Relaxed surfaces of BaMg5Cu2 (Immm)

Miller indices refer to the conventional cell with roughly a = 4.4 Å, b = 8.1 Å, c = 10.6 Å. A slab's termination, or an adsorbate's site, needn't be the most stable one. Unless it was free, the lattice is the bulk crystal's, which may come from another functional.

A (103) slab with O added as an adsorbate (Ba3Cu6Mg15O), relaxed in RPBE with the first 15 atoms held:
25
Lattice="8.3392 0 0 -4.1696 8.5673 0 0 0 22.8559" pbc="T T F"
Cu 4.17 1.706 6.993
Ba 0 6.774 7.373
Mg 4.17 6.855 7.361
Mg 1.526 1.077 7.465
Mg 6.813 1.077 7.465
Mg 2.617 3.963 7.459
Mg 5.722 3.963 7.459
Cu 0 3.384 8.116
Cu 4.17 5.153 9.478
Mg -2.636 7.446 10.1
Mg 2.636 7.446 10.1
Mg 0 1.705 10.178
Ba 4.17 1.705 10.178
Mg -1.534 4.532 10.256
Mg 1.534 4.532 10.256
Cu 0 6.778 10.975
Cu 4.17 8.548 12.205
Ba 4.17 5.26 12.947
Mg -1.536 8.049 12.887
Mg 1.536 8.049 12.887
Mg 1.489 2.346 13.046
Mg 6.851 2.346 13.046
Mg 0 5.161 13.095
Cu 4.17 1.775 13.321
O 0 3.367 13.786

A (103) slab with O added as an adsorbate (Ba3Cu6Mg15O), relaxed in RPBE with the first 15 atoms held:
25
Lattice="8.3392 0 0 -4.1696 8.5673 0 0 0 22.8559" pbc="T T F"
Cu 4.17 1.706 6.993
Ba 0 6.774 7.373
Mg 4.17 6.855 7.361
Mg 1.526 1.077 7.465
Mg 6.813 1.077 7.465
Mg 2.617 3.963 7.459
Mg 5.722 3.963 7.459
Cu 0 3.384 8.116
Cu 4.17 5.153 9.478
Mg -2.636 7.446 10.1
Mg 2.636 7.446 10.1
Mg 0 1.705 10.178
Ba 4.17 1.705 10.178
Mg -1.534 4.532 10.256
Mg 1.534 4.532 10.256
Cu -0.028 6.823 10.841
Cu 0.057 0.106 12.232
Mg -1.518 8.024 12.841
Mg 1.573 2.304 12.888
Mg 6.859 2.392 12.93
Mg 1.632 7.96 13.089
Mg 0.272 5.222 13.164
Cu 4.222 1.688 13.337
Ba 4.021 5.31 13.358
O 1.838 6.17 13.83

A (103) slab with O added as an adsorbate (Ba3Cu6Mg15O), relaxed in RPBE with the first 15 atoms held:
25
Lattice="8.3392 0 0 -4.1696 8.5673 0 0 0 22.8559" pbc="T T F"
Cu 4.17 1.706 6.993
Ba 0 6.774 7.373
Mg 4.17 6.855 7.361
Mg 1.526 1.077 7.465
Mg 6.813 1.077 7.465
Mg 2.617 3.963 7.459
Mg 5.722 3.963 7.459
Cu 0 3.384 8.116
Cu 4.17 5.153 9.478
Mg -2.636 7.446 10.1
Mg 2.636 7.446 10.1
Mg 0 1.705 10.178
Ba 4.17 1.705 10.178
Mg -1.534 4.532 10.256
Mg 1.534 4.532 10.256
Cu -0.014 6.868 10.828
Cu 0.027 0.054 12.263
O 1.833 4.149 12.303
Mg 1.568 2.271 12.922
Mg 6.8 2.323 12.924
Mg 0.129 5.08 12.871
Mg -1.522 7.94 12.884
Mg 1.588 8.013 12.881
Ba 4.077 5.1 12.974
Cu 4.219 1.582 13.432
